Relaxed structures from a DFT study of Ir on Si's site in Si (Fd-3m)

They can include metastable forms, forms that only their symmetry keeps from distorting, and reference structures, such as a clean host or a free molecule. Many lattices were held, and may come from another functional. Learned potentials proposed many of the starting structures, and made any amorphous part.

A supercell with the defect (1 Ir and 215 Si atoms, net moment 1 μB), relaxed in HSE06:
216
Lattice="16.3327 0 0 0 0 16.3327 0 -16.3327 0" pbc="T T T"
Si 0.667 -15.672 0.695
Si 11.566 -15.653 0.681
Si 6.09 -15.645 0.652
Si 3.41 -12.965 0.652
Si 8.842 -12.932 0.676
Si 14.294 -12.936 0.68
Si 0.683 -10.215 0.677
Si 6.122 -10.213 0.677
Si 11.568 -10.211 0.679
Si 3.401 -7.488 0.681
Si 8.843 -7.487 0.679
Si 14.289 -7.492 0.682
Si 0.674 -4.773 0.687
Si 6.118 -4.76 0.679
Si 11.563 -4.766 0.682
Si 3.383 -2.053 0.694
Si 8.839 -2.038 0.677
Si 14.282 -2.048 0.687
Si 4.762 -14.293 2.044
Si 10.204 -14.291 2.038
Si 15.645 -14.295 2.049
Si 2.042 -11.59 2.024
Si 7.484 -11.571 2.038
Si 12.931 -11.572 2.039
Si 4.763 -8.851 2.038
Si 15.653 -8.853 2.041
Si 10.207 -8.848 2.039
Si 2.04 -6.13 2.045
Si 7.483 -6.123 2.039
Si 12.928 -6.127 2.042
Si 4.76 -3.409 2.048
Si 10.201 -3.402 2.041
Si 15.649 -3.406 2.045
Si 7.465 -0.68 2.024
Si 12.924 -0.682 2.045
Si 2.032 -0.69 2.054
Si 3.399 -15.655 3.404
Si 8.834 -15.651 3.391
Si 14.287 -15.658 3.407
Si 0.681 -12.936 3.4
Si 6.124 -12.93 3.402
Si 11.569 -12.933 3.4
Si 3.404 -10.22 3.392
Si 8.846 -10.209 3.399
Si 14.291 -10.212 3.402
Si 0.679 -7.492 3.404
Si 6.122 -7.486 3.4
Si 11.567 -7.487 3.403
Si 3.397 -4.768 3.406
Si 8.843 -4.764 3.402
Si 14.288 -4.767 3.406
Si 0.674 -2.048 3.413
Si 6.119 -2.041 3.4
Si 11.563 -2.043 3.404
Si 2.041 -14.293 4.765
Si 7.485 -14.291 4.762
Si 12.93 -14.292 4.763
Si 4.764 -11.57 4.762
Si 10.209 -11.569 4.76
Si 15.655 -11.572 4.762
Si 2.042 -8.854 4.76
Si 7.486 -8.845 4.76
Si 12.931 -8.848 4.763
Si 4.763 -6.125 4.763
Si 10.207 -6.124 4.764
Si 15.652 -6.127 4.766
Si 2.04 -3.407 4.77
Si 7.483 -3.4 4.762
Si 12.928 -3.403 4.766
Si 4.761 -0.681 4.765
Si 10.201 -0.68 4.76
Si 15.648 -0.683 4.77
Si 0.68 -15.654 6.127
Si 6.124 -15.652 6.124
Si 11.572 -15.653 6.122
Si 3.403 -12.93 6.125
Si 8.849 -12.93 6.12
Si 14.293 -12.933 6.124
Si 0.682 -10.211 6.125
Si 6.125 -10.205 6.12
Si 11.569 -10.209 6.124
Si 3.402 -7.483 6.122
Si 8.846 -7.485 6.124
Si 14.291 -7.487 6.126
Si 0.679 -4.765 6.131
Si 6.122 -4.763 6.124
Si 11.568 -4.764 6.126
Si 3.401 -2.042 6.127
Si 8.844 -2.041 6.125
Si 14.289 -2.043 6.131
Si 4.765 -14.29 7.485
Si 10.215 -14.289 7.478
Si 15.655 -14.291 7.489
Si 2.044 -11.569 7.487
Si 7.489 -11.565 7.479
Si 12.934 -11.568 7.484
Si 4.766 -8.839 7.478
Si 10.209 -8.845 7.485
Si 15.655 -8.847 7.487
Si 2.042 -6.121 7.493
Si 7.486 -6.121 7.485
Si 12.931 -6.124 7.487
Si 4.764 -3.4 7.489
Si 10.208 -3.4 7.486
Si 15.653 -3.402 7.493
Si 2.043 -0.679 7.489
Si 7.486 -0.678 7.487
Si 12.934 -0.68 7.494
Si 3.404 -15.65 8.849
Si 8.859 -15.65 8.835
Si 6.129 -12.925 8.84
Si 11.573 -12.93 8.844
Si 3.404 -10.197 8.836
Si 8.848 -10.206 8.845
Si 14.294 -10.208 8.848
Si 6.125 -7.482 8.844
Si 11.57 -7.485 8.848
Si 8.846 -4.76 8.847
Si 14.302 -15.651 8.859
Si 0.684 -12.932 8.851
Si 0.682 -7.486 8.851
Si 3.404 -4.752 8.86
Si 14.291 -4.763 8.851
Si 0.684 -2.038 8.854
Si 6.123 -2.038 8.851
Si 11.569 -2.041 8.85
Si 2.05 -14.289 10.213
Si 7.505 -14.282 10.188
Si 12.932 -14.291 10.21
Si 4.773 -11.55 10.189
Si 10.214 -11.565 10.205
Si 15.655 -11.571 10.21
Si 2.044 -8.849 10.209
Si 7.489 -8.841 10.205
Si 12.934 -8.845 10.208
Si 4.764 -6.123 10.21
Si 10.21 -6.121 10.208
Si 15.654 -6.123 10.211
Si 2.043 -3.384 10.229
Si 7.484 -3.4 10.21
Si 12.932 -3.4 10.211
Si 4.766 -0.672 10.213
Si 10.206 -0.679 10.209
Si 15.671 -0.68 10.229
Si 6.149 -15.644 11.543
Si 3.411 -12.907 11.545
Si 11.569 -15.652 11.57
Si 0.711 -15.643 11.603
Si 8.854 -12.926 11.564
Si 14.292 -12.93 11.57
Si 0.685 -10.213 11.572
Si 6.129 -10.202 11.564
Si 11.574 -10.205 11.569
Si 3.402 -7.486 11.57
Si 8.85 -7.481 11.569
Si 14.293 -7.486 11.572
Si 0.682 -4.76 11.576
Si 6.124 -4.762 11.57
Si 11.57 -4.761 11.572
Si 3.411 -2.011 11.603
Si 8.843 -2.038 11.572
Si 14.295 -2.04 11.575
Si 10.208 -14.29 12.929
Si 15.651 -14.293 12.932
Si 4.812 -14.246 12.875
Si 2.05 -11.577 12.929
Si 7.503 -11.552 12.921
Si 12.932 -11.57 12.93
Si 15.655 -8.85 12.93
Si 4.765 -8.847 12.929
Si 10.215 -8.84 12.928
Si 2.042 -6.126 12.933
Si 7.484 -6.123 12.93
Si 12.931 -6.124 12.931
Si 4.762 -3.404 12.932
Si 10.205 -3.4 12.93
Si 15.648 -3.406 12.935
Si 7.479 -0.672 12.928
Si 12.929 -0.681 12.933
Si 2.072 -0.65 13.034
Ir 3.465 -15.587 14.234
Si 8.844 -15.651 14.289
Si 14.291 -15.655 14.294
Si 0.711 -12.966 14.284
Si 6.145 -12.911 14.282
Si 11.569 -12.93 14.291
Si 3.404 -10.211 14.289
Si 8.857 -10.198 14.289
Si 14.303 -10.221 14.29
Si 0.68 -7.488 14.293
Si 6.124 -7.485 14.291
Si 11.572 -7.483 14.292
Si 3.4 -4.763 14.294
Si 8.834 -4.752 14.29
Si 14.289 -4.767 14.296
Si 0.673 -2.049 14.31
Si 6.089 -2.01 14.284
Si 11.566 -2.042 14.293
Si 2.065 -14.398 15.631
Si 7.478 -14.29 15.644
Si 4.765 -11.577 15.643
Si 10.206 -11.57 15.65
Si 7.484 -8.849 15.649
Si 4.657 -0.655 15.629
Si 12.929 -14.293 15.652
Si 15.671 -11.591 15.652
Si 2.043 -8.85 15.651
Si 12.934 -8.854 15.651
Si 4.761 -6.126 15.652
Si 10.201 -6.121 15.651
Si 15.649 -6.13 15.654
Si 2.033 -3.413 15.661
Si 7.464 -3.384 15.651
Si 12.924 -3.406 15.654
Si 10.204 -0.679 15.651
Si 15.641 -0.689 15.662
